Relaxed point defects in BaSr3Te2Se2 (R-3m)

Each is one defect in a periodic cell, named by the atoms that it adds and removes. Nearby atoms may have rearranged, and its site needn't be the most stable one. Unless it was free, the lattice is the bulk crystal's, which may come from another functional.

Rb in place of one Sr atom (Ba7RbSe14Sr20Te14, charge +1), relaxed in r2SCAN:
56
Lattice="-11.6298 4.0287 0 -2.326 12.086 0 -2.326 -1.3429 -15.2214" pbc="T T T"
Ba -4.688 2.806 -15.158
Ba -13.9 10.744 -15.171
Ba -9.32 10.747 -15.216
Ba -11.715 6.66 -15.133
Se -6.993 1.359 -13.289
Se -9.292 5.366 -13.268
Se -7.002 9.387 -13.29
Se -13.926 13.453 -13.272
Se -14.005 5.333 -13.249
Se -4.633 5.426 -13.249
Se -11.6 9.367 -13.234
Sr -11.625 4.032 -11.576
Sr -6.919 4.081 -11.602
Sr -13.936 7.973 -11.577
Sr -4.636 8.077 -11.596
Sr -11.584 12.072 -11.602
Sr -6.996 12.056 -11.571
Sr -9.293 8.04 -11.535
Te -9.18 2.759 -9.688
Te -13.931 10.599 -9.688
Te -4.65 2.662 -9.611
Te -9.313 10.743 -9.585
Te -4.629 10.724 -9.636
Te -11.621 6.647 -9.523
Te -6.898 6.772 -9.531
Sr -13.684 13.267 -8.083
Sr -4.598 5.28 -7.715
Sr -9.197 5.39 -7.719
Sr -2.402 1.279 -7.642
Sr -6.974 1.362 -7.624
Sr -11.599 9.355 -7.627
Sr -6.983 9.517 -7.623
Te -2.322 4.036 -5.662
Te -6.984 4.121 -5.655
Te -9.306 7.974 -5.654
Te -4.18 8.793 -5.725
Te -11.597 12.043 -5.714
Te -7.066 12.161 -5.673
Te -14.355 15.333 -5.723
Sr -4.653 2.725 -3.664
Sr -9.304 10.732 -3.673
Sr -2.251 6.784 -3.631
Sr -11.624 14.653 -3.647
Sr -7.125 6.698 -3.546
Sr -11.7 6.835 -3.547
Rb -4.902 10.888 -3.193
Se -9.397 5.31 -2.001
Se -4.682 5.458 -2.021
Se -9.281 13.434 -1.953
Se -11.637 9.434 -1.929
Se -2.33 1.637 -1.793
Se -7.234 9.249 -1.799
Se -2.192 9.327 -1.83
Ba -6.981 4.043 -0.015
Ba -4.671 8.075 -0.019
Ba -2.356 12.072 -0.001

Rb in place of one Sr atom (Ba16RbSe32Sr47Te32, charge -1), relaxed in r2SCAN:
128
Lattice="-18.6076 0 0 -9.3038 -16.1147 0 -9.3038 5.3716 15.2214" pbc="T T T"
Ba -18.607 -16.074 0.033
Ba -20.936 -12.087 0.002
Ba -16.28 -12.088 0.001
Ba -11.633 -12.082 -0.001
Ba -6.976 -12.08 -0.001
Ba -23.225 -8.078 0.033
Ba -18.608 -8.055 0.001
Ba -13.991 -8.077 0.033
Ba -16.278 -4.033 -0.001
Ba -2.329 -4.034 -0.001
Ba -13.95 0.001 -0.001
Ba -4.658 -0.001 -0.001
Ba 0 0 0.001
Se -27.912 -13.43 1.943
Se -23.259 -13.428 1.95
Se -13.957 -13.429 1.949
Se -18.607 -5.373 1.949
Se -9.304 -5.371 1.941
Se -20.933 -1.343 1.943
Se -16.282 -1.342 1.944
Se -18.608 -13.406 1.971
Se -25.59 -9.407 1.955
Se -20.913 -9.412 1.971
Se -16.303 -9.413 1.971
Se -11.626 -9.408 1.954
Se -23.255 -5.364 1.954
Se -13.96 -5.364 1.955
Se -11.639 -1.343 1.954
Se -6.97 -1.344 1.954
Sr -25.586 -14.772 3.682
Sr -20.94 -14.778 3.685
Sr -16.277 -14.778 3.684
Sr -11.63 -14.773 3.682
Sr -23.267 -10.744 3.684
Sr -18.608 -10.744 3.687
Sr -13.948 -10.746 3.684
Sr -9.304 -10.742 3.677
Sr -20.936 -6.707 3.685
Sr -16.279 -6.708 3.684
Sr -11.629 -6.715 3.667
Sr -6.978 -6.714 3.667
Sr -18.608 -2.686 3.682
Sr -13.955 -2.687 3.677
Sr -9.304 -2.686 3.667
Sr -4.653 -2.687 3.677
Te -25.592 -12.083 5.641
Te -20.927 -12.082 5.645
Te -16.289 -12.082 5.643
Te -11.624 -12.084 5.641
Te -23.261 -8.056 5.644
Te -18.607 -8.066 5.643
Te -13.954 -8.057 5.644
Te -9.303 -8.055 5.643
Te -20.939 -4.024 5.641
Te -16.276 -4.025 5.641
Te -11.628 -4.03 5.643
Te -6.98 -4.029 5.643
Te -18.608 0 5.641
Te -13.957 -0.007 5.641
Te -9.304 -0.002 5.644
Te -4.652 -0.006 5.641
Sr -23.241 -13.418 7.6
Sr -13.975 -13.418 7.6
Sr -30.238 -9.404 7.612
Sr -25.584 -9.403 7.612
Sr -20.938 -9.397 7.62
Sr -16.277 -9.398 7.62
Sr -23.256 -5.37 7.612
Sr -18.608 -5.394 7.599
Sr -13.96 -5.371 7.612
Sr -9.304 -5.371 7.61
Sr -25.583 -1.34 7.612
Sr -20.918 -1.333 7.644
Sr -16.299 -1.334 7.643
Sr -11.634 -1.34 7.612
Sr -18.607 2.667 7.643
Sr -9.305 2.68 7.62
Te -18.608 -2.795 9.507
Te -21.027 1.397 9.507
Te -16.188 1.396 9.507
Te -32.565 -10.731 9.584
Te -27.911 -10.73 9.575
Te -23.257 -10.731 9.583
Te -18.608 -10.743 9.581
Te -30.235 -6.713 9.577
Te -25.588 -6.713 9.577
Te -20.943 -6.722 9.584
Te -16.273 -6.723 9.583
Te -27.912 -2.688 9.577
Te -23.27 -2.691 9.576
Te -13.946 -2.693 9.575
Te -25.597 1.34 9.583
Te -11.619 1.338 9.584
Sr -32.562 -8.055 11.547
Sr -23.262 -8.056 11.547
Sr -18.608 -8.051 11.541
Sr -20.93 -4.005 11.547
Sr -16.287 -4.005 11.546
Sr -27.912 -0.002 11.547
Sr -23.237 -0.006 11.546
Sr -13.978 -0.008 11.546
Sr -25.581 4.027 11.541
Sr -20.914 4.014 11.546
Sr -16.299 4.013 11.545
Sr -11.635 4.026 11.541
Sr -27.911 -8.059 11.55
Sr -30.24 -4.028 11.55
Sr -25.584 -4.027 11.55
Rb -18.608 0 11.572
Se -30.244 -9.386 13.277
Se -25.579 -9.387 13.276
Se -20.931 -9.401 13.277
Se -16.284 -9.401 13.278
Se -27.912 -5.371 13.282
Se -23.269 -5.384 13.277
Se -18.608 -5.378 13.277
Se -13.948 -5.384 13.277
Se -25.601 -1.343 13.277
Se -11.615 -1.344 13.277
Se -23.265 2.69 13.277
Se -13.95 2.689 13.277
Se -9.304 2.689 13.278
Se -21.073 -1.422 13.375
Se -16.143 -1.424 13.375
Se -18.607 2.846 13.374
Ba -18.608 -2.67 15.189
Ba -20.92 1.335 15.188
Ba -16.295 1.335 15.188
